Relaxed structures from a DFT study of Zn on Cu's site at the intrinsic stacking fault on (111) in Cu (Fm-3m)

They can include metastable forms and reference structures, such as a clean host or a free molecule. Learned potentials proposed many of the starting structures, and made any amorphous part.

A guest at one site (Cu131Zn), relaxed in r2SCAN:
132
Lattice="7.5852 -4.3793 0 0 8.7586 0 0 0 22.7193" pbc="T T T"
Cu 5.057 -2.919 2.058
Cu 1.264 -0.73 2.057
Cu 3.793 -0.73 2.057
Cu 6.321 -0.73 2.058
Cu 0 1.46 2.057
Cu 2.528 1.46 2.057
Cu 5.057 1.46 2.058
Cu 1.264 3.649 2.057
Cu 3.793 3.649 2.058
Cu 6.321 3.649 2.057
Cu 0 5.839 2.058
Cu 2.528 5.839 2.058
Cu 6.321 -3.649 4.12
Cu 2.528 -1.46 4.12
Cu 5.056 -1.459 4.121
Cu 1.264 0.73 4.118
Cu 3.792 0.73 4.12
Cu 6.321 0.73 4.121
Cu 0 2.919 4.12
Cu 2.529 2.919 4.12
Cu 5.058 2.92 4.121
Cu 1.264 5.108 4.121
Cu 3.793 5.109 4.121
Cu 0 7.299 4.12
Cu 3.791 -2.189 6.184
Cu 6.318 -2.188 6.182
Cu 0 0 6.182
Cu 2.528 0 6.182
Cu 5.056 0.001 6.184
Cu 1.264 2.189 6.182
Cu 3.796 2.191 6.182
Cu 6.323 2.19 6.184
Cu -0.001 4.378 6.184
Cu 2.529 4.378 6.184
Cu 5.058 4.381 6.184
Cu 1.264 6.565 6.182
Cu 5.054 -2.918 8.247
Cu 7.578 -2.915 8.239
Cu 3.793 -0.73 8.247
Cu 6.318 -0.728 8.247
Cu 2.535 1.464 8.239
Cu 5.06 1.462 8.247
Cu 1.264 3.65 8.247
Cu 6.321 3.649 8.247
Cu 3.796 3.651 8.247
Cu 0 5.836 8.247
Cu 2.528 5.836 8.247
Cu 1.264 8.021 8.239
Cu 5.058 -1.461 10.318
Cu 7.579 -1.448 10.318
Zn 1.264 0.73 10.322
Cu 3.806 0.73 10.318
Cu 6.321 0.73 10.318
Cu 2.535 2.931 10.318
Cu 5.055 2.919 10.318
Cu 7.578 2.908 10.318
Cu 1.264 5.111 10.318
Cu 3.793 5.109 10.318
Cu 6.308 5.109 10.318
Cu 2.535 7.288 10.318
Cu 5.054 -2.918 12.395
Cu 7.577 -2.915 12.403
Cu 3.792 -0.73 12.395
Cu 6.318 -0.728 12.395
Cu 2.537 1.464 12.403
Cu 5.06 1.461 12.395
Cu 1.264 3.649 12.395
Cu 6.321 3.65 12.395
Cu 3.796 3.651 12.395
Cu 0 5.836 12.395
Cu 2.529 5.836 12.395
Cu 1.264 8.019 12.403
Cu 2.53 -1.46 14.464
Cu 5.058 -1.461 14.463
Cu 1.264 0.73 14.465
Cu 3.794 0.729 14.464
Cu 6.321 0.73 14.463
Cu 0 2.921 14.464
Cu 2.528 2.921 14.464
Cu 5.055 2.919 14.463
Cu 7.583 2.919 14.464
Cu 1.264 5.111 14.463
Cu 3.793 5.109 14.463
Cu 6.32 5.108 14.464
Cu 3.793 -2.19 16.525
Cu 6.322 -2.19 16.525
Cu 0 0 16.526
Cu 2.529 0 16.526
Cu 5.057 0 16.525
Cu 1.264 2.19 16.526
Cu 3.792 2.189 16.525
Cu 6.32 2.19 16.525
Cu 0 4.38 16.525
Cu 2.528 4.38 16.525
Cu 5.056 4.379 16.525
Cu 1.264 6.57 16.525
Cu 5.057 -2.919 18.588
Cu 1.264 -0.73 18.588
Cu 3.793 -0.73 18.588
Cu 6.321 -0.73 18.588
Cu 0 1.46 18.588
Cu 2.528 1.46 18.588
Cu 5.056 1.46 18.588
Cu 1.264 3.65 18.588
Cu 3.793 3.649 18.588
Cu 6.321 3.649 18.588
Cu 0 5.839 18.588
Cu 2.528 5.839 18.588
Cu 6.321 -3.649 20.651
Cu 2.528 -1.46 20.651
Cu 5.057 -1.46 20.651
Cu 1.264 0.73 20.651
Cu 3.793 0.73 20.651
Cu 6.321 0.73 20.65
Cu 0 2.92 20.651
Cu 2.528 2.92 20.651
Cu 5.057 2.92 20.651
Cu 1.264 5.109 20.651
Cu 3.793 5.109 20.65
Cu 0 7.299 20.651
Cu 3.792 -2.19 22.714
Cu 6.321 -2.19 22.714
Cu 0 0 22.714
Cu 2.528 0 22.714
Cu 5.057 0 22.714
Cu 1.264 2.19 22.714
Cu 3.793 2.19 22.714
Cu 6.321 2.19 22.714
Cu 0 4.379 22.714
Cu 2.528 4.379 22.714
Cu 5.057 4.379 22.714
Cu 1.264 6.569 22.714

A guest at one site (Cu131Zn), relaxed in r2SCAN:
132
Lattice="7.5852 -4.3793 0 0 8.7586 0 0 0 22.7193" pbc="T T T"
Cu 5.057 -2.92 2.057
Cu 1.265 -0.73 2.056
Cu 3.792 -0.73 2.056
Cu 6.32 -0.729 2.057
Cu 0 1.46 2.056
Cu 2.528 1.46 2.053
Cu 5.057 1.46 2.056
Cu 1.264 3.649 2.056
Cu 3.793 3.649 2.056
Cu 6.322 3.65 2.057
Cu 0 5.839 2.057
Cu 2.528 5.837 2.057
Cu 6.322 -3.648 4.121
Cu 5.055 -1.46 4.121
Cu 7.582 -1.458 4.117
Cu 1.265 0.73 4.116
Cu 3.792 0.73 4.116
Cu 6.32 0.731 4.121
Cu 2.528 2.919 4.116
Cu 5.06 2.921 4.117
Cu 1.263 5.107 4.121
Cu 3.793 5.107 4.121
Cu 0.002 7.299 4.121
Cu 2.528 7.295 4.117
Cu 6.318 -2.187 6.185
Cu 0.001 0 6.184
Cu 2.528 -0.008 6.174
Cu 5.056 0 6.184
Cu 7.582 0.001 6.185
Cu 1.257 2.194 6.174
Cu 3.8 2.194 6.174
Cu 6.324 2.192 6.185
Cu 2.528 4.378 6.184
Cu 5.06 4.381 6.185
Cu 1.265 6.565 6.185
Cu 3.792 6.565 6.185
Cu 5.057 -2.92 8.251
Cu 7.572 -2.919 8.25
Cu 3.799 -0.741 8.25
Cu 6.321 -0.73 8.251
Zn 2.528 1.46 8.253
Cu 5.07 1.46 8.25
Cu 6.321 3.649 8.251
Cu 1.258 3.661 8.25
Cu 3.799 3.661 8.25
Cu 0 5.839 8.251
Cu 2.528 5.839 8.251
Cu 1.258 8.017 8.25
Cu 2.528 -1.459 10.322
Cu 5.06 -1.461 10.321
Cu 1.256 0.725 10.332
Cu 3.801 0.725 10.332
Cu 6.324 0.728 10.321
Cu 0.001 2.919 10.322
Cu 2.528 2.929 10.332
Cu 5.056 2.919 10.322
Cu 7.582 2.918 10.321
Cu 1.265 5.113 10.321
Cu 3.792 5.113 10.321
Cu 6.318 5.107 10.321
Cu 5.057 -2.92 12.395
Cu 7.584 -2.918 12.397
Cu 3.792 -0.732 12.397
Cu 6.32 -0.729 12.395
Cu 2.528 1.46 12.398
Cu 5.058 1.461 12.397
Cu 1.262 3.65 12.397
Cu 3.794 3.65 12.397
Cu 6.322 3.65 12.395
Cu 0 5.839 12.395
Cu 2.528 5.838 12.395
Cu 1.264 8.027 12.397
Cu 6.321 -3.649 14.462
Cu 2.528 -1.46 14.462
Cu 5.057 -1.46 14.462
Cu 1.264 0.73 14.463
Cu 3.793 0.73 14.463
Cu 6.321 0.73 14.462
Cu 0 2.92 14.462
Cu 2.528 2.92 14.463
Cu 5.057 2.92 14.462
Cu 1.264 5.109 14.462
Cu 3.793 5.109 14.462
Cu 0 7.299 14.462
Cu 3.792 -2.19 16.524
Cu 6.321 -2.19 16.524
Cu 0 0 16.524
Cu 2.528 0 16.524
Cu 5.057 0 16.524
Cu 1.264 2.19 16.524
Cu 3.793 2.19 16.524
Cu 6.321 2.19 16.524
Cu 0 4.379 16.524
Cu 2.528 4.38 16.524
Cu 5.057 4.379 16.524
Cu 1.264 6.569 16.524
Cu 5.057 -2.92 18.586
Cu 1.264 -0.73 18.587
Cu 3.793 -0.73 18.587
Cu 6.321 -0.73 18.587
Cu 0 1.46 18.587
Cu 2.528 1.46 18.586
Cu 5.057 1.46 18.587
Cu 1.264 3.65 18.587
Cu 3.793 3.65 18.587
Cu 6.321 3.649 18.587
Cu 0 5.839 18.586
Cu 2.528 5.839 18.587
Cu 6.321 -3.649 20.65
Cu 2.528 -1.46 20.649
Cu 5.057 -1.46 20.65
Cu 1.264 0.73 20.649
Cu 3.793 0.73 20.649
Cu 6.321 0.73 20.65
Cu 0 2.92 20.649
Cu 2.528 2.919 20.649
Cu 5.057 2.92 20.649
Cu 1.264 5.109 20.65
Cu 3.793 5.109 20.65
Cu 0 7.299 20.65
Cu 3.792 -2.19 22.713
Cu 6.321 -2.189 22.713
Cu 0 0 22.712
Cu 2.528 0 22.712
Cu 5.057 0 22.712
Cu 1.264 2.19 22.712
Cu 3.793 2.19 22.712
Cu 6.321 2.19 22.713
Cu 0 4.379 22.713
Cu 2.528 4.379 22.712
Cu 5.057 4.379 22.713
Cu 1.264 6.569 22.713

A guest at one site (Cu131Zn), relaxed in r2SCAN:
132
Lattice="7.5852 -4.3793 0 0 8.7586 0 0 0 22.7193" pbc="T T T"
Cu 5.053 -2.918 2.052
Cu 1.264 -0.73 2.051
Cu 3.791 -0.728 2.056
Cu 6.32 -0.732 2.056
Cu 0 1.459 2.051
Cu 2.532 1.462 2.052
Cu 5.059 1.46 2.056
Cu 1.265 3.648 2.056
Cu 6.321 3.65 2.051
Cu 3.794 3.651 2.056
Cu 0 5.835 2.052
Cu 2.526 5.839 2.056
Cu 6.314 -3.645 4.108
Cu 2.528 -1.459 4.119
Cu 5.054 -1.458 4.12
Cu 1.271 0.734 4.108
Cu 3.795 0.732 4.12
Cu 6.322 0.726 4.12
Cu 0 2.919 4.119
Cu 2.532 2.921 4.12
Cu 5.058 2.92 4.119
Cu 1.264 5.106 4.12
Cu 3.79 5.111 4.12
Cu 0 7.29 4.108
Cu 3.792 -2.19 6.187
Cu 6.314 -2.179 6.187
Zn 0 0 6.187
Cu 2.541 0 6.187
Cu 5.057 0 6.187
Cu 1.271 2.201 6.187
Cu 3.793 2.19 6.187
Cu 6.315 2.179 6.187
Cu 0 4.379 6.187
Cu 2.528 4.379 6.187
Cu 5.044 4.379 6.187
Cu 1.271 6.558 6.187
Cu 5.057 -2.92 8.255
Cu 1.272 -0.734 8.265
Cu 3.795 -0.732 8.254
Cu 6.321 -0.726 8.254
Cu 0 1.468 8.265
Cu 2.528 1.459 8.255
Cu 5.054 1.458 8.254
Cu 3.79 3.647 8.254
Cu 6.314 3.645 8.265
Cu 1.264 3.653 8.254
Cu 0 5.84 8.255
Cu 2.532 5.838 8.254
Cu 6.321 -3.65 10.326
Cu 2.532 -1.462 10.325
Cu 5.059 -1.46 10.321
Cu 1.264 0.73 10.326
Cu 3.792 0.728 10.321
Cu 6.32 0.731 10.321
Cu 0 2.923 10.325
Cu 2.527 2.919 10.321
Cu 5.054 2.918 10.325
Cu 1.265 5.111 10.321
Cu 3.794 5.108 10.321
Cu 0 7.299 10.326
Cu 5.056 -2.919 12.395
Cu 1.265 -0.73 12.397
Cu 3.793 -0.73 12.396
Cu 6.321 -0.73 12.396
Cu 0 1.461 12.397
Cu 2.529 1.46 12.395
Cu 5.057 1.459 12.396
Cu 1.265 3.65 12.396
Cu 3.792 3.65 12.396
Cu 6.32 3.649 12.397
Cu 0 5.839 12.395
Cu 2.528 5.839 12.396
Cu 6.321 -3.649 14.462
Cu 2.529 -1.46 14.462
Cu 5.057 -1.46 14.461
Cu 1.264 0.73 14.462
Cu 3.792 0.73 14.461
Cu 6.321 0.73 14.461
Cu 0 2.92 14.462
Cu 2.528 2.919 14.461
Cu 5.056 2.919 14.462
Cu 1.264 5.109 14.461
Cu 3.793 5.109 14.461
Cu 0 7.299 14.462
Cu 3.793 -2.19 16.523
Cu 6.321 -2.189 16.523
Cu 0 0 16.523
Cu 2.528 0 16.523
Cu 5.057 0 16.523
Cu 1.264 2.19 16.523
Cu 3.792 2.19 16.523
Cu 6.321 2.19 16.523
Cu 0 4.379 16.523
Cu 2.528 4.379 16.523
Cu 5.057 4.379 16.523
Cu 1.264 6.569 16.523
Cu 5.057 -2.919 18.585
Cu 1.264 -0.73 18.585
Cu 3.793 -0.73 18.586
Cu 6.321 -0.73 18.586
Cu 0 1.46 18.585
Cu 2.528 1.46 18.585
Cu 5.057 1.46 18.586
Cu 1.264 3.649 18.586
Cu 3.793 3.65 18.586
Cu 6.321 3.649 18.585
Cu 0 5.839 18.585
Cu 2.528 5.839 18.586
Cu 6.321 -3.649 20.647
Cu 2.528 -1.46 20.647
Cu 5.056 -1.46 20.648
Cu 1.264 0.73 20.647
Cu 3.793 0.73 20.648
Cu 6.321 0.729 20.648
Cu 0 2.919 20.647
Cu 2.529 2.919 20.648
Cu 5.057 2.92 20.647
Cu 1.264 5.109 20.648
Cu 3.792 5.11 20.648
Cu 0 7.299 20.647
Cu 3.791 -2.189 22.711
Cu 6.32 -2.19 22.71
Cu 0 0 22.707
Cu 2.529 0.001 22.71
Cu 5.057 0 22.711
Cu 1.265 2.19 22.71
Cu 3.794 2.191 22.711
Cu 6.321 2.189 22.71
Cu 0 4.377 22.711
Cu 2.528 4.379 22.711
Cu 5.057 4.38 22.71
Cu 1.264 6.568 22.71

A guest at one site (Cu131Zn), relaxed in r2SCAN:
132
Lattice="7.5852 -4.3793 0 0 8.7586 0 0 0 22.7193" pbc="T T T"
Cu 5.057 -2.92 2.059
Cu 7.572 -2.92 2.059
Cu 3.799 -0.741 2.059
Cu 6.321 -0.73 2.059
Zn 2.528 1.46 2.059
Cu 5.07 1.46 2.059
Cu 6.321 3.649 2.059
Cu 1.258 3.661 2.059
Cu 3.799 3.661 2.059
Cu 0 5.839 2.059
Cu 2.528 5.839 2.059
Cu 1.258 8.018 2.059
Cu 2.528 -1.459 4.128
Cu 5.06 -1.461 4.127
Cu 1.257 0.726 4.139
Cu 3.8 0.726 4.139
Cu 6.324 0.728 4.127
Cu 0.001 2.919 4.128
Cu 2.528 2.928 4.139
Cu 5.056 2.919 4.128
Cu 7.582 2.918 4.127
Cu 1.265 5.113 4.127
Cu 3.792 5.113 4.127
Cu 6.318 5.107 4.127
Cu 3.793 -2.188 6.191
Cu 6.322 -2.191 6.191
Cu 2.528 0 6.196
Cu 5.06 -0.002 6.195
Cu 1.265 2.189 6.196
Cu 3.792 2.189 6.196
Cu 6.32 2.188 6.191
Cu 0.002 4.379 6.191
Cu 2.528 4.383 6.195
Cu 5.055 4.379 6.191
Cu 7.582 4.377 6.195
Cu 1.263 6.571 6.191
Cu 5.057 -2.92 8.253
Cu 1.264 -0.73 8.255
Cu 3.793 -0.73 8.255
Cu 6.323 -0.731 8.254
Cu 0 1.459 8.255
Cu 2.528 1.46 8.258
Cu 5.057 1.459 8.255
Cu 1.265 3.65 8.255
Cu 3.792 3.65 8.255
Cu 6.319 3.648 8.254
Cu 0 5.839 8.253
Cu 2.528 5.841 8.254
Cu 6.321 -3.65 10.32
Cu 2.528 -1.459 10.321
Cu 5.057 -1.46 10.32
Cu 1.264 0.73 10.321
Cu 3.793 0.73 10.321
Cu 6.321 0.729 10.32
Cu 0 2.919 10.321
Cu 2.528 2.92 10.321
Cu 5.056 2.919 10.321
Cu 1.264 5.109 10.32
Cu 3.792 5.109 10.32
Cu 0 7.299 10.32
Cu 5.057 -2.92 12.392
Cu 1.264 -0.73 12.393
Cu 3.793 -0.73 12.393
Cu 6.321 -0.73 12.393
Cu 0 1.46 12.393
Cu 2.528 1.46 12.392
Cu 5.057 1.46 12.393
Cu 1.264 3.65 12.393
Cu 3.793 3.65 12.393
Cu 6.321 3.649 12.393
Cu 0 5.839 12.392
Cu 2.528 5.839 12.393
Cu 6.321 -3.649 14.458
Cu 2.528 -1.46 14.458
Cu 5.057 -1.46 14.458
Cu 1.264 0.73 14.458
Cu 3.793 0.73 14.458
Cu 6.321 0.73 14.458
Cu 0 2.92 14.458
Cu 2.528 2.919 14.458
Cu 5.057 2.92 14.458
Cu 1.264 5.109 14.458
Cu 3.793 5.109 14.458
Cu 0 7.299 14.458
Cu 3.792 -2.19 16.52
Cu 6.321 -2.189 16.52
Cu 0 0 16.519
Cu 2.528 0 16.519
Cu 5.056 0 16.519
Cu 1.264 2.19 16.519
Cu 3.793 2.19 16.519
Cu 6.321 2.19 16.52
Cu 0 4.379 16.52
Cu 2.528 4.379 16.519
Cu 5.057 4.379 16.52
Cu 1.264 6.569 16.52
Cu 5.057 -2.92 18.583
Cu 1.265 -0.73 18.582
Cu 3.792 -0.73 18.582
Cu 6.319 -0.729 18.583
Cu 0 1.46 18.582
Cu 2.528 1.46 18.579
Cu 5.057 1.46 18.582
Cu 1.264 3.649 18.582
Cu 3.793 3.649 18.582
Cu 6.323 3.65 18.583
Cu 0 5.839 18.583
Cu 2.528 5.837 18.583
Cu 6.322 -3.648 20.647
Cu 5.055 -1.46 20.647
Cu 7.582 -1.458 20.643
Cu 1.265 0.73 20.642
Cu 3.792 0.73 20.642
Cu 6.32 0.731 20.647
Cu 2.528 2.919 20.642
Cu 5.06 2.922 20.643
Cu 1.263 5.107 20.647
Cu 3.793 5.107 20.647
Cu 0.002 7.299 20.647
Cu 2.528 7.295 20.643
Cu 6.318 -2.187 22.711
Cu 0.001 0 22.71
Cu 2.528 -0.008 22.699
Cu 5.056 0 22.71
Cu 7.582 0.001 22.711
Cu 1.257 2.194 22.699
Cu 3.8 2.194 22.699
Cu 6.324 2.192 22.711
Cu 2.528 4.378 22.71
Cu 5.06 4.381 22.711
Cu 1.265 6.566 22.711
Cu 3.792 6.566 22.711

A guest at one site (Cu131Zn), relaxed in r2SCAN:
132
Lattice="7.5852 -4.3793 0 0 8.7586 0 0 0 22.7193" pbc="T T T"
Cu 5.058 -2.92 2.064
Cu 1.271 -0.734 2.075
Cu 3.795 -0.732 2.063
Cu 6.321 -0.726 2.063
Cu 0 1.468 2.075
Cu 2.528 1.459 2.064
Cu 5.054 1.459 2.063
Cu 3.79 3.647 2.063
Cu 6.314 3.645 2.075
Cu 1.264 3.653 2.063
Cu 0 5.84 2.064
Cu 2.532 5.838 2.063
Cu 6.321 -3.65 4.132
Cu 2.532 -1.462 4.131
Cu 5.059 -1.46 4.127
Cu 1.264 0.73 4.132
Cu 3.791 0.728 4.127
Cu 6.32 0.732 4.127
Cu 0 2.924 4.131
Cu 2.526 2.919 4.127
Cu 5.053 2.917 4.131
Cu 1.265 5.111 4.127
Cu 3.794 5.108 4.127
Cu 0 7.299 4.132
Cu 3.794 -2.191 6.191
Cu 6.321 -2.189 6.192
Cu 0 0 6.194
Cu 2.529 -0.001 6.192
Cu 5.057 0 6.19
Cu 1.264 2.19 6.192
Cu 3.791 2.189 6.191
Cu 6.32 2.19 6.192
Cu 0 4.381 6.191
Cu 2.528 4.379 6.19
Cu 5.057 4.379 6.192
Cu 1.265 6.569 6.192
Cu 5.057 -2.92 8.253
Cu 1.264 -0.73 8.254
Cu 3.793 -0.73 8.252
Cu 6.321 -0.73 8.252
Cu 0 1.46 8.254
Cu 2.528 1.46 8.253
Cu 5.056 1.46 8.252
Cu 1.264 3.65 8.252
Cu 3.792 3.649 8.252
Cu 6.321 3.649 8.254
Cu 0 5.839 8.253
Cu 2.529 5.839 8.252
Cu 6.321 -3.649 10.319
Cu 2.529 -1.46 10.319
Cu 5.057 -1.46 10.319
Cu 1.264 0.73 10.319
Cu 3.793 0.73 10.319
Cu 6.321 0.73 10.319
Cu 0 2.92 10.319
Cu 2.528 2.92 10.319
Cu 5.057 2.919 10.319
Cu 1.264 5.109 10.319
Cu 3.792 5.109 10.319
Cu 0 7.299 10.319
Cu 5.057 -2.919 12.391
Cu 1.264 -0.73 12.391
Cu 3.793 -0.73 12.391
Cu 6.321 -0.73 12.391
Cu 0 1.46 12.391
Cu 2.529 1.46 12.391
Cu 5.057 1.46 12.391
Cu 1.264 3.649 12.391
Cu 3.792 3.65 12.391
Cu 6.321 3.649 12.391
Cu 0 5.839 12.391
Cu 2.528 5.839 12.391
Cu 6.321 -3.649 14.456
Cu 2.528 -1.46 14.456
Cu 5.056 -1.46 14.457
Cu 1.264 0.73 14.456
Cu 3.793 0.73 14.457
Cu 6.321 0.73 14.457
Cu 0 2.919 14.456
Cu 2.529 2.919 14.457
Cu 5.057 2.92 14.456
Cu 1.264 5.109 14.457
Cu 3.792 5.11 14.457
Cu 0 7.299 14.456
Cu 3.791 -2.189 16.519
Cu 6.32 -2.19 16.518
Cu 0 0 16.515
Cu 2.529 0.001 16.518
Cu 5.057 0 16.519
Cu 1.265 2.189 16.518
Cu 3.794 2.191 16.519
Cu 6.321 2.189 16.518
Cu 0 4.377 16.519
Cu 2.528 4.379 16.519
Cu 5.057 4.38 16.518
Cu 1.264 6.568 16.518
Cu 5.053 -2.917 18.579
Cu 1.264 -0.73 18.578
Cu 3.791 -0.728 18.583
Cu 6.32 -0.732 18.583
Cu 0 1.459 18.578
Cu 2.532 1.462 18.579
Cu 5.059 1.46 18.583
Cu 1.265 3.648 18.583
Cu 6.321 3.65 18.578
Cu 3.794 3.651 18.583
Cu 0 5.835 18.579
Cu 2.526 5.839 18.583
Cu 6.314 -3.645 20.635
Cu 2.528 -1.459 20.646
Cu 5.054 -1.459 20.647
Cu 1.271 0.734 20.635
Cu 3.795 0.732 20.647
Cu 6.321 0.726 20.647
Cu 0 2.919 20.646
Cu 2.532 2.921 20.647
Cu 5.058 2.92 20.646
Cu 1.264 5.106 20.647
Cu 3.79 5.111 20.647
Cu 0 7.29 20.635
Cu 3.793 -2.19 22.714
Cu 6.315 -2.179 22.714
Zn 0 0 22.714
Cu 2.541 0 22.714
Cu 5.057 0 22.714
Cu 1.271 2.201 22.714
Cu 3.793 2.19 22.714
Cu 6.315 2.179 22.714
Cu 0 4.379 22.714
Cu 2.528 4.379 22.714
Cu 5.044 4.379 22.714
Cu 1.271 6.558 22.714
